Relaxed structures from a DFT study of gaseous GaMe2(iBu); name: isobutyldimethylgallium

They can include metastable forms and fragments. An ion may have rearranged or come apart. Learned potentials proposed many of the starting structures.

The neutral form of GaMe2(iBu) (6 C, 1 Ga and 15 H atoms, singlet), relaxed in ωB97X-D3(BJ):
22
pbc="F F F"
Ga -0.763 -0.791 1.026
C -2.532 -0.075 0.519
H -3.113 0.17 1.424
H -2.472 0.83 -0.104
H -3.114 -0.834 -0.031
C -0.694 -2.47 2.061
H -1.129 -3.295 1.472
H -1.302 -2.386 2.977
H 0.328 -2.757 2.349
C 0.383 0.215 -1.932
C 0.751 1.064 -0.71
C 2.022 1.877 -0.98
C 0.887 0.184 0.542
H 1.162 -0.542 -2.126
H -0.574 -0.316 -1.783
H 0.278 0.829 -2.841
H -0.075 1.779 -0.541
H 2.879 1.205 -1.165
H 1.909 2.529 -1.862
H 2.279 2.513 -0.118
H 1.716 -0.534 0.41
H 1.174 0.803 1.413

The cation of GaMe2(iBu) (6 C, 1 Ga and 15 H atoms, charge +1, doublet), relaxed in ωB97X-D3(BJ):
22
pbc="F F F"
Ga -1.272 -0.629 0.835
C -2.605 0.668 0.326
H -2.429 1.628 0.832
H -2.574 0.832 -0.762
H -3.603 0.295 0.599
C -0.727 -2.373 1.452
H 0.109 -2.753 0.847
H -1.574 -3.072 1.382
H -0.403 -2.309 2.502
C 0.584 -0.433 -1.46
C 0.771 0.828 -0.606
C 2.167 1.458 -0.86
C 0.677 0.557 0.866
H 1.284 -1.23 -1.167
H -0.446 -0.845 -1.408
H 0.747 -0.209 -2.524
H 0.013 1.577 -0.885
H 2.971 0.743 -0.626
H 2.241 1.733 -1.923
H 2.315 2.366 -0.258
H 1.336 -0.212 1.292
H 0.42 1.382 1.545

The anion of GaMe2(iBu) (6 C, 1 Ga and 15 H atoms, charge -1, doublet), relaxed in ωB97X-D3(BJ):
22
pbc="F F F"
Ga -0.767 -0.406 1.658
C -2.479 0.341 0.84
H -3.373 -0.09 1.324
H -2.54 1.439 0.94
H -2.535 0.098 -0.24
C -0.691 -2.429 1.422
H -0.852 -2.709 0.362
H -1.467 -2.935 2.022
H 0.29 -2.833 1.73
C 0.506 -0.349 -1.517
C 0.695 0.9 -0.649
C 1.864 1.742 -1.185
C 0.856 0.535 0.834
H 1.38 -1.019 -1.42
H -0.38 -0.92 -1.201
H 0.39 -0.093 -2.586
H -0.224 1.51 -0.752
H 2.809 1.173 -1.118
H 1.719 2.034 -2.242
H 1.99 2.663 -0.592
H 1.751 -0.108 0.958
H 1.058 1.456 1.412
